Relaxed point defects in MgCd3O4 (Pm-3m)

Each is one defect in a periodic cell, named by the atoms that it adds and removes. Nearby atoms may have rearranged, and its site needn't be the most stable one. Unless it was free, the lattice is the bulk crystal's, which may come from another functional.

Mg in place of one O atom (Cd27Mg10O35, charge +4), loosely relaxed in r2SCAN:
72
Lattice="0 -4.6239 -9.2478 -9.2478 0 4.6239 -4.6239 9.2478 0" pbc="T T T"
Mg -0.449 -4.456 -8.708
O -4.698 -0.024 -7.229
O -6.905 2.319 -6.995
Cd -4.612 2.279 -7.043
O -2.326 -2.356 -6.934
Cd -2.346 -0.021 -6.935
Cd -4.64 -2.337 -6.77
Cd -7.089 4.613 -6.82
O -4.706 4.605 -6.781
O -9.228 4.615 -6.257
Mg -4.832 4.569 -4.763
O -6.935 -0.018 -4.657
O -2.338 0.023 -4.713
O -4.614 2.367 -4.67
O -9.155 -2.631 -4.584
Cd -6.876 -2.285 -4.586
Cd -2.314 -2.312 -4.572
O -4.599 -2.03 -4.55
Mg -9.173 0.08 -4.57
Cd -11.465 2.212 -4.594
Cd -6.881 2.247 -4.626
O -9.206 2.265 -4.559
Cd -2.356 2.332 -4.599
O -4.668 6.582 -4.561
Mg -4.538 0.03 -4.503
O -6.874 4.565 -4.474
Mg -8.884 4.371 -4.367
O -9.288 -0.034 -2.467
Cd -6.911 -0.016 -2.371
Cd -2.224 -0.004 -2.395
O -4.554 0.08 -2.434
Cd -4.635 2.398 -2.364
O -9.299 4.6 -2.373
O -6.935 -2.426 -2.35
Cd -9.233 2.239 -2.289
O -6.912 2.322 -2.291
O -2.347 2.329 -2.256
O -11.581 2.356 -2.33
Cd -9.277 6.933 -2.267
Cd -4.673 6.89 -2.291
Cd -9.25 -2.264 -2.205
Cd -11.622 4.589 -2.233
Cd -6.889 4.615 -2.176
O -6.976 6.919 -2.185
O -4.6 4.652 -1.875
Mg -4.208 0.166 -0.503
O -7.357 -0.016 -0.234
Mg -9.313 4.348 -0.151
O -4.123 7.937 -0.153
Mg -9.349 0.166 -0.073
O -2.332 0.025 0.041
O -9.307 2.313 -0.015
Cd -7.003 2.284 0.013
Cd -2.214 2.346 0.022
O -2.343 4.591 0.019
Cd -11.662 6.904 -0.008
Cd -7.077 6.916 0.034
O -4.678 2.106 0.088
Mg -4.415 4.215 0.065
O -7.326 4.592 0.082
O -11.299 4.659 0.071
O -9.362 7.543 0.082
Cd -5.994 -0.08 1.388
O -9.346 -0.026 1.886
Cd -9.273 2.303 2.33
Cd -6.962 4.6 2.311
Cd -11.554 4.662 2.322
Cd -9.234 6.856 2.358
O -11.573 7.306 2.387
O -7.026 1.651 2.532
O -9.253 4.588 2.604
Mg -7.906 -0.158 3.087

Mg in place of one O atom (Cd27Mg10O35, charge +3, atomic moments summing to 0.6 μB), loosely relaxed in r2SCAN:
72
Lattice="0 -4.6239 -9.2478 -9.2478 0 4.6239 -4.6239 9.2478 0" pbc="T T T"
Mg -0.436 -4.456 -8.713
O -4.703 -0.028 -7.236
Cd -4.616 2.271 -7.051
O -6.903 2.309 -6.992
O -2.329 -2.351 -6.926
Cd -2.356 -0.02 -6.932
Cd -4.646 -2.334 -6.764
Cd -7.097 4.611 -6.824
O -4.716 4.601 -6.784
O -9.224 4.618 -6.255
Mg -4.84 4.555 -4.773
O -6.936 -0.033 -4.66
O -2.345 0.03 -4.706
O -4.618 2.372 -4.674
O -9.157 -2.623 -4.576
Cd -6.874 -2.305 -4.583
Cd -2.315 -2.313 -4.569
Mg -9.179 0.083 -4.568
Cd -11.465 2.216 -4.593
Cd -6.875 2.232 -4.628
O -9.197 2.257 -4.559
Cd -2.365 2.342 -4.603
O -4.668 6.56 -4.557
O -4.596 -2.019 -4.54
Mg -4.539 0.023 -4.497
O -6.877 4.556 -4.468
Mg -8.894 4.365 -4.367
O -9.295 -0.035 -2.466
Cd -6.91 -0.017 -2.375
Cd -2.214 -0.001 -2.39
O -4.55 0.089 -2.437
Cd -4.631 2.406 -2.365
O -9.283 4.597 -2.37
O -6.933 -2.41 -2.335
Cd -9.235 2.235 -2.292
O -11.588 2.349 -2.329
O -6.912 2.317 -2.291
O -2.34 2.333 -2.265
Cd -11.618 4.593 -2.265
Cd -9.271 6.935 -2.255
Cd -4.679 6.878 -2.291
Cd -9.254 -2.264 -2.202
Cd -6.876 4.616 -2.166
O -6.977 6.925 -2.19
O -4.597 4.651 -1.865
Mg -4.199 0.173 -0.505
O -7.37 -0.015 -0.241
Mg -9.314 4.344 -0.171
O -4.14 7.911 -0.163
Mg -9.355 0.177 -0.068
O -2.322 0.029 0.036
O -9.31 2.314 -0.02
Cd -6.993 2.293 0.021
Cd -2.205 2.353 0.022
O -2.342 4.602 0.019
Cd -11.663 6.894 -0.005
Cd -7.071 6.915 0.033
O -4.66 2.111 0.083
Mg -4.404 4.22 0.065
O -7.342 4.598 0.084
O -11.289 4.658 0.054
O -9.363 7.566 0.088
Cd -5.991 -0.076 1.392
O -9.34 -0.025 1.886
Cd -9.267 2.312 2.335
Cd -6.966 4.586 2.307
Cd -11.554 4.666 2.313
Cd -9.231 6.854 2.352
O -11.581 7.31 2.389
O -7.027 1.653 2.526
O -9.259 4.591 2.619
Mg -7.903 -0.154 3.107

Cd in place of one O atom (Cd28Mg9O35, charge +2), loosely relaxed in r2SCAN:
72
Lattice="0 -4.6239 -9.2478 -9.2478 0 4.6239 -4.6239 9.2478 0" pbc="T T T"
Mg -4.921 4.643 -8.983
O -4.615 0.012 -7.271
Cd -2.344 -0.008 -6.958
Cd -4.636 2.287 -6.957
Cd -6.999 4.637 -6.951
Cd -4.662 -2.323 -6.884
O -2.353 -2.333 -6.919
Cd -6.865 0.009 -6.871
O -6.974 2.338 -6.921
O -4.679 4.643 -6.915
O -9.263 4.638 -6.343
Mg -9.289 0.259 -4.841
Mg -4.667 4.855 -4.82
O -9.287 -2.656 -4.651
O -4.547 1.992 -4.666
Cd -10.914 4.703 -4.654
Cd -2.442 -2.375 -4.624
O -0.062 -2.337 -4.646
Cd -7.062 -2.057 -4.629
O -4.728 -1.905 -4.634
O -11.259 -0.028 -4.614
O -7.333 0.044 -4.586
O -2.326 -0.028 -4.641
Cd -11.735 2.112 -4.628
Cd -6.738 2.158 -4.627
O -9.225 2.272 -4.634
Mg -8.498 4.11 -4.586
O -6.629 4.538 -4.577
Mg -4.349 0.02 -4.405
O -9.278 4.631 -2.868
Cd -9.284 -2.242 -2.38
Cd -4.614 2.413 -2.391
O -6.968 -2.339 -2.323
Cd -6.97 0.01 -2.296
O -4.582 0.038 -2.343
Cd -2.244 -0.004 -2.294
O -11.572 2.34 -2.344
Cd -9.272 2.3 -2.287
O -6.94 2.339 -2.333
O -2.322 2.305 -2.31
Cd -9.285 6.899 -2.348
O -6.975 6.924 -2.33
Cd -4.653 6.941 -2.295
Cd -6.924 4.639 -2.236
Cd -11.58 4.61 -2.064
O -9.258 0.018 -2.003
O -4.626 4.663 -1.944
Mg -4.541 0.247 -0.334
Mg -9.559 -0.285 -0.056
O -6.493 -0.044 -0.065
O -2.485 0.007 0.012
Cd -7.026 2.23 -0.03
Cd -11.521 2.33 0.006
O -4.64 2.282 -0.004
Cd -2.32 2.367 -0.002
O -9.279 2.701 -0.036
Mg -4.861 4.344 0.021
O -9.257 6.583 -0.044
Cd -11.547 6.928 -0.008
Cd -6.964 6.92 -0.005
O -4.689 7.325 -0.023
O -11.946 4.624 0.083
O -6.942 4.587 0.051
Mg -9.008 4.63 0.318
O -9.264 0.004 1.883
Cd -7.039 -0.005 2.032
Cd -9.28 7.011 2.24
Cd -9.274 2.278 2.298
O -6.962 2.289 2.297
Cd -11.595 4.62 2.313
O -9.239 4.642 2.341
O -11.569 6.966 2.325

Cd in place of one O atom (Cd28Mg9O35, charge +4), loosely relaxed in r2SCAN:
72
Lattice="0 -4.6239 -9.2478 -9.2478 0 4.6239 -4.6239 9.2478 0" pbc="T T T"
O -2.303 -0.052 -9.236
O -2.424 -2.361 -6.953
Cd -4.661 -2.332 -6.996
Cd -2.368 -0.068 -6.937
O -4.679 -0.042 -6.885
O -6.957 2.324 -6.924
Cd -4.662 2.26 -6.914
Cd -6.997 4.595 -6.939
O -4.598 4.667 -6.901
Cd -6.981 -2.291 -4.98
Cd -6.958 2.363 -4.654
O -9.221 -2.327 -4.589
O -4.728 -2.304 -4.561
Cd -2.316 -2.32 -4.63
Mg -9.271 -0.072 -4.62
Mg -4.67 -0.055 -4.648
O -2.272 -0.074 -4.62
O -6.989 -0.034 -4.596
Cd -2.321 2.234 -4.603
Cd -11.555 2.262 -4.596
O -4.632 2.331 -4.633
O -9.27 2.424 -4.584
Mg -13.85 4.615 -4.609
Mg -9.302 4.641 -4.594
Mg -4.622 4.646 -4.612
O -6.95 4.684 -4.625
O -11.576 4.705 -4.513
Cd -6.873 -2.404 -2.389
Cd -4.611 2.332 -2.352
O -6.95 2.413 -2.364
Cd -9.515 -2.329 -2.308
O -9.208 -0.078 -2.337
O -4.665 -0.048 -2.348
Cd -2.252 0.018 -2.313
Cd -6.937 0.266 -2.343
O -11.565 2.144 -2.286
Cd -9.254 2.301 -2.326
O -2.31 2.289 -2.333
Cd -11.599 4.265 -2.267
Cd -6.9 4.649 -2.328
O -4.588 4.639 -2.311
O -9.326 4.713 -2.28
Cd -4.578 6.942 -2.266
Cd -8.929 6.958 -2.295
O -6.793 6.962 -2.303
O -6.946 -0.054 -0.094
Mg -9.232 -0.026 -0.051
O -9.261 2.275 -0.06
Cd -6.956 2.348 -0.074
O -4.655 2.279 -0.064
Mg -4.652 -0.001 -0.034
O -2.329 -0.008 -0.004
Cd -2.348 2.278 -0.041
O -11.527 4.65 -0.034
Mg -9.27 4.645 -0.039
Mg -4.632 4.587 -0.044
O -6.938 4.668 -0.038
O -13.799 6.926 -0.043
O -9.288 6.964 -0.036
Cd -6.896 6.955 0.033
O -4.59 6.996 0.058
Cd -11.547 6.928 0.25
O -6.963 2.31 2.145
Cd -9.277 2.311 2.243
O -9.19 0.012 2.348
Cd -6.941 -0.006 2.302
O -4.691 -0.003 2.308
Cd -11.55 4.586 2.333
O -9.252 4.618 2.326
Cd -6.962 4.655 2.257
O -11.541 6.931 2.411
Cd -9.24 6.93 2.356

Cd in place of one O atom (Cd28Mg9O35, charge +3, atomic moments summing to 0.7 μB), loosely relaxed in r2SCAN:
72
Lattice="0 -4.6239 -9.2478 -9.2478 0 4.6239 -4.6239 9.2478 0" pbc="T T T"
Mg -4.974 4.638 -8.975
O -4.617 0.013 -7.261
Cd -2.343 -0.008 -6.96
Cd -4.632 2.286 -6.961
Cd -4.658 -2.316 -6.893
O -2.354 -2.347 -6.923
Cd -6.866 0.011 -6.874
O -6.979 2.354 -6.919
Cd -7.003 4.638 -6.939
O -4.671 4.641 -6.915
O -9.287 4.64 -6.3
Mg -9.301 0.267 -4.84
Mg -4.658 4.855 -4.816
O -9.263 -2.69 -4.655
O -2.329 -0.038 -4.65
O -4.524 1.988 -4.671
Cd -2.444 -2.381 -4.624
Cd -7.084 -2.035 -4.63
O -4.76 -1.921 -4.638
O -11.267 -0.026 -4.611
O -7.348 0.059 -4.585
Cd -11.71 2.145 -4.626
Cd -6.704 2.148 -4.629
O -9.255 2.268 -4.636
Mg -8.462 4.061 -4.58
O -6.615 4.534 -4.574
Cd -10.827 4.786 -4.648
O -4.678 6.908 -4.646
Mg -4.352 0.01 -4.419
O -9.324 4.639 -2.923
O -6.964 -2.372 -2.356
Cd -9.285 -2.246 -2.378
O -4.59 0.038 -2.352
O -11.567 2.367 -2.365
Cd -4.613 2.416 -2.394
Cd -6.971 0.015 -2.296
Cd -2.251 -0.009 -2.302
Cd -9.271 2.295 -2.285
O -2.321 2.3 -2.302
O -6.949 2.357 -2.343
Cd -9.281 6.907 -2.341
O -6.98 6.913 -2.329
Cd -4.657 6.941 -2.295
Cd -6.914 4.641 -2.228
Cd -11.589 4.605 -2.07
O -9.256 0.011 -2.007
O -4.621 4.669 -1.932
Mg -4.543 0.245 -0.344
Mg -9.56 -0.294 -0.059
O -6.494 -0.051 -0.069
O -2.493 0 0.019
Cd -7.028 2.233 -0.032
Cd -11.515 2.328 0.011
O -4.649 2.277 -0.003
Cd -2.319 2.366 -0.004
O -9.278 2.704 -0.04
Mg -4.856 4.34 0.028
O -9.262 6.578 -0.045
Cd -11.547 6.929 -0.013
Cd -6.959 6.912 -0.005
O -4.654 7.349 -0.024
O -11.935 4.635 0.092
O -6.943 4.586 0.061
Mg -9.018 4.629 0.326
O -9.267 0.001 1.882
Cd -7.052 -0.007 2.035
Cd -9.279 7.009 2.235
Cd -9.28 2.272 2.294
O -6.961 2.25 2.329
Cd -11.6 4.621 2.319
O -9.239 4.639 2.346
O -11.566 7 2.35

One Mg vacancy (Cd60Mg19O80, charge -2), relaxed in r2SCAN:
159
Lattice="4.6239 9.2478 9.2478 9.2478 -4.6239 9.2478 4.6239 9.2478 -9.2478" pbc="T T T"
O 2.312 4.624 -4.624
O 4.633 6.634 -4.617
Cd 6.909 6.902 -4.622
O 7.054 9.249 -4.602
Cd 6.986 11.579 -4.625
Mg 4.911 9.471 -4.533
O 4.645 9.24 -2.522
Cd 2.341 4.625 -2.29
Cd 6.922 4.623 -2.33
Cd 4.627 6.932 -2.334
O 6.953 6.948 -2.316
Cd 9.266 6.958 -2.321
Cd 6.99 9.25 -2.254
O 6.959 11.554 -2.305
Cd 9.265 11.581 -2.311
Cd 7 13.876 -2.257
O 4.643 4.632 -2.155
O 9.254 9.271 -2.018
Mg 4.553 4.612 -0.052
Cd 2.286 2.283 -0.013
Cd 6.936 2.312 0
O 4.646 2.474 0.003
O 2.456 4.639 0
O 7.087 4.644 0
O 11.205 4.6 0.025
Mg 9.195 4.712 0.023
Cd 11.674 6.831 0.001
O 4.63 6.898 -0.007
Cd 6.936 6.956 -0.005
O 9.272 6.954 -0.013
Mg 9.519 9.048 -0.018
Mg 4.624 9.245 -0.002
O 11.591 9.224 -0.034
O 6.628 9.256 0.023
Cd 6.977 11.54 0.016
O 9.26 11.835 0.004
O 9.217 15.809 0.007
Mg 9.381 13.839 0.243
O 9.274 9.252 1.97
Cd 2.244 0.007 2.22
O 4.597 -0.014 2.328
O 2.295 2.299 2.308
Cd 4.618 2.303 2.274
O 6.935 2.315 2.31
Cd 9.248 2.314 2.313
O 11.567 2.321 2.324
Cd 6.903 4.624 2.307
O 9.232 4.648 2.296
Cd 11.617 4.622 2.292
Cd 4.607 6.926 2.261
O 6.938 6.944 2.316
O 11.578 6.922 2.313
Cd 13.879 6.925 2.27
Cd 9.259 6.979 2.292
Cd 6.959 9.244 2.319
Cd 11.594 9.241 2.339
O 6.942 11.549 2.329
Cd 9.251 11.499 2.347
O 11.553 11.554 2.311
Cd 9.237 16.248 2.305
O 11.536 16.198 2.309
O 4.608 4.629 2.413
O 9.241 13.86 2.359
Cd 11.574 13.87 2.388
O 13.852 9.228 2.64
O 13.869 4.628 2.771
Mg 4.568 -0.045 4.422
Mg 9.223 4.828 4.386
Mg 9.036 13.861 4.494
O 4.624 -2.312 4.624
O 6.602 0.011 4.622
O 9.24 2.033 4.608
Cd 6.942 2.315 4.612
O 4.625 2.387 4.589
Cd 11.575 2.382 4.619
O 2.312 4.624 4.623
Mg 4.458 4.615 4.568
O 7.219 4.636 4.617
O 11.204 4.632 4.644
O 4.58 6.924 4.568
O 9.248 6.936 4.624
Cd 11.613 6.92 4.625
Cd 6.883 6.952 4.622
O 7.292 9.24 4.603
O 11.277 9.236 4.63
Cd 6.921 11.49 4.628
Cd 11.554 11.557 4.635
O 9.255 11.839 4.64
O 11.892 13.861 4.626
O 13.916 6.946 4.679
Mg 14.038 9.257 4.68
O 13.871 11.491 4.659
Mg 9.459 0.011 4.751
Mg 13.928 13.911 4.826
Mg 9.273 9.044 4.861
O 4.627 9.243 6.476
O 4.643 4.645 6.609
O 13.888 9.243 6.829
Cd 9.259 -2.376 6.942
O 6.959 -2.327 6.938
Cd 6.922 0.002 6.859
O 9.255 0.012 6.888
O 6.943 2.318 6.936
O 11.553 2.323 6.919
Cd 9.244 2.373 6.9
Cd 6.901 4.631 6.908
Cd 11.537 4.628 6.928
O 6.918 6.95 6.934
O 11.557 6.928 6.931
Cd 11.593 9.248 6.941
O 6.928 11.551 6.924
Cd 9.247 11.559 6.935
O 11.56 11.557 6.937
O 16.201 11.572 6.939
O 13.898 13.885 6.92
Cd 4.617 6.947 6.978
Cd 9.237 6.893 6.955
Cd 13.889 6.946 6.986
Cd 6.879 9.25 6.956
O 9.264 9.224 6.952
Cd 13.878 11.568 6.974
Cd 16.252 13.864 7.028
O 9.221 4.619 7.277
Mg 9.117 0.033 9.003
O 9.278 -1.937 9.241
O 9.235 2.037 9.243
Cd 6.936 2.312 9.247
Cd 11.518 2.332 9.231
O 11.868 4.616 9.224
Cd 6.822 7.041 9.246
Mg 9.301 9.161 9.224
O 11.41 9.227 9.247
O 16.037 9.232 9.247
O 7.291 9.271 9.223
O 13.849 11.396 9.245
O 6.905 4.648 9.281
Mg 8.977 4.824 9.265
O 9.224 6.918 9.26
Cd 11.56 6.915 9.252
O 13.865 6.977 9.255
Mg 13.941 9.259 9.304
Cd 16.209 11.588 9.26
O 9.242 4.601 11.264
O 13.852 9.24 11.407
Cd 11.495 -0.004 11.505
Cd 11.505 4.622 11.501
Cd 16.155 9.246 11.537
Cd 9.23 2.29 11.557
O 11.537 2.317 11.552
Cd 9.229 6.913 11.568
O 11.542 6.924 11.564
Cd 13.869 6.939 11.581
Cd 11.573 9.249 11.578
O 13.85 4.632 11.77
Mg 13.585 4.4 13.781
O 11.442 4.622 13.85
Cd 11.51 2.293 13.872
Cd 11.586 6.969 13.87
O 13.863 7.237 13.865
